Relaxed surfaces of Ca2AgAu2 (Immm)

Miller indices refer to the conventional cell with roughly a = 4.3 Å, b = 6.6 Å, c = 8.4 Å. A slab's termination, or an adsorbate's site, needn't be the most stable one. Unless it was free, the lattice is the bulk crystal's, which may come from another functional.

A (112) slab (3 Ag, 6 Au and 6 Ca atoms), relaxed in r2SCAN:
15
Lattice="5.7366 0 0 -2.1896 7.5226 0 0 0 21.6171" pbc="T T F"
Au -1.178 6.219 7.755
Ca 3.427 3.408 7.907
Ag 0.736 1.424 8.14
Ca 1.769 6.979 8.34
Au 0.553 4.186 8.612
Au 2.731 1.555 10.183
Ca -0.835 6.237 10.658
Ag 2.37 4.305 10.809
Ca -0.161 2.374 10.959
Au 2.01 7.056 11.434
Au 4.188 4.424 13.005
Ca 2.972 1.632 13.277
Ag -1.732 7.186 13.477
Ca 1.314 5.203 13.71
Au 0.182 2.391 13.862

A (112) slab with H added as an adsorbate (3 Ag, 6 Au, 6 Ca and 1 H atoms), relaxed in r2SCAN with the first 8 atoms held:
16
Lattice="5.7366 0 0 -2.1896 7.5226 0 0 0 21.6171" pbc="T T F"
Au -1.178 6.219 6.505
Ca 3.427 3.408 6.657
Ag 0.736 1.424 6.89
Ca 1.769 6.979 7.09
Au 0.553 4.186 7.362
Au 2.731 1.555 8.933
Ca -0.835 6.237 9.408
Ag 2.37 4.305 9.559
Ca -0.154 2.396 9.721
Au 2.1 7.102 10.199
Au 4.104 4.453 11.728
Ca 3.003 1.618 12.113
Ag -1.7 7.275 12.274
Ca 1.236 5.365 12.506
Au 0.193 2.531 12.608
H 0.009 7.211 13.09

A (112) slab with H added as an adsorbate (3 Ag, 6 Au, 6 Ca and 1 H atoms), relaxed in r2SCAN with the first 8 atoms held:
16
Lattice="5.7366 0 0 -2.1896 7.5226 0 0 0 21.6171" pbc="T T F"
Au -1.178 6.219 6.505
Ca 3.427 3.408 6.657
Ag 0.736 1.424 6.89
Ca 1.769 6.979 7.09
Au 0.553 4.186 7.362
Au 2.731 1.555 8.933
Ca -0.835 6.237 9.408
Ag 2.37 4.305 9.559
Ca -0.149 2.377 9.712
Au 2.022 7.031 10.058
Au 4.149 4.446 11.761
Ca 3.043 1.488 12.161
Ag -1.962 7.234 12.31
Ca 1.278 5.319 12.525
Au 0.246 2.491 12.591
H 1.955 7.314 13.274

A (112) slab with H added as an adsorbate (3 Ag, 6 Au, 6 Ca and 1 H atoms), relaxed in r2SCAN with the first 8 atoms held:
16
Lattice="5.7366 0 0 -2.1896 7.5226 0 0 0 21.6171" pbc="T T F"
Au -1.178 6.219 6.505
Ca 3.427 3.408 6.657
Ag 0.736 1.424 6.89
Ca 1.769 6.979 7.09
Au 0.553 4.186 7.362
Au 2.731 1.555 8.933
Ca -0.835 6.237 9.408
Ag 2.37 4.305 9.559
Ca -0.167 2.348 9.71
Au 1.983 7.041 10.198
Au 4.3 4.448 11.677
Ca 3.044 1.67 12.099
Ag -1.725 7.189 12.193
Ca 1.413 5.143 12.524
Au 0.215 2.386 12.64
H 1.736 3.052 13.47

A (112) slab with Cl added as an adsorbate (3 Ag, 6 Au, 6 Ca and 1 Cl atoms), relaxed in r2SCAN with the first 8 atoms held:
16
Lattice="5.7366 0 0 -2.1896 7.5226 0 0 0 21.6171" pbc="T T F"
Au -1.178 6.219 6.505
Ca 3.427 3.408 6.657
Ag 0.736 1.424 6.89
Ca 1.769 6.979 7.09
Au 0.553 4.186 7.362
Au 2.731 1.555 8.933
Ca -0.835 6.237 9.408
Ag 2.37 4.305 9.559
Ca -0.161 2.364 9.702
Au 1.998 7.051 10.154
Au 4.177 4.481 11.74
Ag -1.742 7.284 12.131
Ca 3.082 1.571 12.264
Au 0.265 2.509 12.535
Ca 1.311 5.344 12.634
Cl 1.245 7.386 14.288

A (112) slab (3 Ag, 6 Au and 6 Ca atoms), relaxed in HSE06+D4 with the first 8 atoms held:
15
Lattice="5.7366 0 0 -2.1896 7.5226 0 0 0 21.6171" pbc="T T F"
Au -1.178 6.219 6.505
Ca 3.427 3.408 6.657
Ag 0.736 1.424 6.89
Ca 1.769 6.979 7.09
Au 0.553 4.186 7.362
Au 2.731 1.555 8.933
Ca -0.835 6.237 9.408
Ag 2.37 4.305 9.559
Ca -0.163 2.374 9.72
Au 2.018 7.054 10.15
Au 4.183 4.433 11.726
Ca 2.971 1.633 12.018
Ag -1.746 7.217 12.226
Ca 1.308 5.231 12.462
Au 0.173 2.423 12.641

A (112) slab with H added as an adsorbate (3 Ag, 6 Au, 6 Ca and 1 H atoms), relaxed in HSE06+D4 with the first 8 atoms held:
16
Lattice="5.7366 0 0 -2.1896 7.5226 0 0 0 21.6171" pbc="T T F"
Au -1.178 6.219 6.505
Ca 3.427 3.408 6.657
Ag 0.736 1.424 6.89
Ca 1.769 6.979 7.09
Au 0.553 4.186 7.362
Au 2.731 1.555 8.933
Ca -0.835 6.237 9.408
Ag 2.37 4.305 9.559
Ca -0.171 2.357 9.714
Au 1.977 7.025 10.148
Au 4.288 4.449 11.673
Ca 3.065 1.665 12.097
Ag -1.738 7.21 12.184
Ca 1.4 5.167 12.51
Au 0.239 2.407 12.653
H 1.748 3.09 13.455

A (112) slab (6 Ag, 12 Au and 12 Ca atoms), relaxed in r2SCAN:
30
Lattice="5.7366 0 0 -2.1896 7.5226 0 0 0 29.7757" pbc="T T F"
Au -1.155 6.208 7.736
Ca 3.443 3.393 7.924
Ag 0.744 1.407 8.165
Ca 1.787 6.971 8.319
Au 0.559 4.175 8.628
Au 2.738 1.531 10.194
Ca -0.791 6.235 10.631
Ag 2.403 4.294 10.799
Ca -0.144 2.35 11.004
Au 2.087 7.054 11.401
Au 4.245 4.392 12.944
Ca 2.966 1.598 13.305
Ag -1.781 7.158 13.541
Ca 1.402 5.214 13.749
Au 0.115 2.408 14.1
Au 0.082 7.29 15.676
Ca -1.204 4.485 16.026
Ag 1.979 2.541 16.234
Ca 5.158 0.578 16.471
Au 1.69 5.306 16.831
Au 3.847 2.645 18.375
Ca 0.342 7.349 18.771
Ag 3.532 5.405 18.977
Ca 0.989 3.463 19.144
Au 5.386 0.645 19.582
Au -0.362 5.523 21.148
Ca 4.148 2.727 21.457
Ag 1.643 0.769 21.61
Ca 2.492 6.305 21.852
Au 1.353 3.49 22.04

A (011) slab (3 Ag, 6 Au and 6 Ca atoms), relaxed in r2SCAN:
15
Lattice="4.258 0 0 2.129 5.327 0 0 0 28.3518" pbc="T T F"
Ca 4.258 4.561 7.542
Au 2.129 2.463 7.636
Ag 4.258 1.156 8.977
Au 2.129 0.064 10.479
Ca 2.129 3.152 10.481
Ca 4.258 0.625 12.678
Au 4.258 3.693 12.692
Ag 2.129 2.534 14.176
Au 4.258 1.375 15.659
Ca 4.258 4.443 15.674
Ca 2.129 1.917 17.871
Au 2.129 5.004 17.873
Ag 4.258 3.912 19.375
Au 2.129 2.605 20.716
Ca 4.258 0.507 20.81

A (101) slab (8 Ag, 16 Au and 16 Ca atoms), relaxed in r2SCAN:
40
Lattice="5.7366 0 0 -1.8031 10.7779 0 0 0 30.205" pbc="T T F"
Ag 2.545 5.77 7.738
Ca -0.363 7.603 8.335
Ca 3.24 2.427 8.414
Au 2.48 8.044 9.387
Au 0.887 10.317 9.414
Au 0.437 2.663 9.491
Au 4.602 4.92 9.461
Ca 3.791 10.649 10.431
Ca 1.779 5.284 10.575
Ag 2.368 1.65 11.288
Ag 4.38 7.083 11.288
Ca 4.904 3.442 12.137
Ca 1.175 8.842 12.077
Au 4.247 0.653 13.171
Au 2.067 3.748 13.22
Au 0.461 6.066 13.227
Au 4.056 9.156 13.181
Ca 1.4 0.965 14.302
Ca 3.356 6.377 14.297
Ag 3.95 2.732 15.112
Ag 0.181 8.184 15.093
Ca 0.775 4.539 15.908
Ca 2.732 9.951 15.903
Au 0.075 1.76 17.024
Au 3.671 4.851 16.978
Au 2.065 7.168 16.985
Au -0.115 10.263 17.034
Ca 2.957 2.075 18.128
Ca -0.773 7.474 18.068
Ag -0.249 3.834 18.917
Ag 1.763 9.266 18.917
Ca 2.353 5.632 19.63
Ca 0.34 0.268 19.774
Au -0.471 5.997 20.744
Au 3.695 8.253 20.714
Au 3.245 0.6 20.791
Au 1.652 2.873 20.818
Ca 0.891 8.49 21.791
Ca 4.494 3.313 21.87
Ag 1.587 5.146 22.467

A (013) slab (6 Ag, 12 Au and 12 Ca atoms), relaxed in r2SCAN:
30
Lattice="4.258 0 0 2.129 10.7183 0 0 0 29.3538" pbc="T T F"
Au 2.129 6.33 7.757
Ca 4.258 1.103 7.935
Ag 4.258 4.612 8.392
Ca 4.258 8.222 8.586
Au 2.129 2.94 9.005
Au 2.129 0.292 9.911
Ca 2.129 5.6 10.558
Ag 2.129 9.331 10.765
Ca 4.258 2.308 11.167
Au 4.258 7.605 11.574
Au 4.258 5.016 12.689
Ca 4.258 10.298 13.005
Ag 2.129 3.266 13.401
Ca 2.129 7.019 13.752
Au 4.258 1.529 14.132
Au 2.129 9.69 15.221
Ca 4.258 4.201 15.602
Ag 4.258 7.954 15.953
Ca 2.129 0.921 16.349
Au 2.129 6.204 16.665
Au 2.129 3.615 17.78
Ca 2.129 8.912 18.187
Ag 4.258 1.889 18.589
Ca 4.258 5.62 18.796
Au 2.129 0.209 19.443
Au 4.258 8.279 20.349
Ca 2.129 2.998 20.768
Ag 2.129 6.608 20.962
Ca 2.129 10.116 21.418
Au 4.258 4.889 21.597
